Relaxed structures from a DFT study of gaseous SeO2Cl; name: chlorodioxoselenium

They can include metastable forms and fragments. An ion may have rearranged or come apart. Learned potentials proposed many of the starting structures.

The neutral form of SeO2Cl (1 Cl, 2 O and 1 Se atoms, doublet), relaxed in ωB97X-D3(BJ):
4
pbc="F F F"
Se -0.08 -0.425 0.179
O -1.124 -0.519 -1.039
O -0.5 0.414 1.484
Cl 1.703 0.529 -0.624

The cation of SeO2Cl (1 Cl, 2 O and 1 Se atoms, charge +1, singlet), relaxed in ωB97X-D3(BJ):
4
pbc="F F F"
Se -0.259 -0.685 0.59
O 0.204 0.571 -0.484
O -1.505 -0.105 1.326
Cl 1.561 0.218 -1.432

The anion of SeO2Cl (1 Cl, 2 O and 1 Se atoms, charge -1, singlet), relaxed in ωB97X-D3(BJ):
4
pbc="F F F"
Se -0.263 0.291 -0.474
O -0.132 -1.231 -1.01
O -1.394 0.39 0.68
Cl 1.789 0.549 0.804
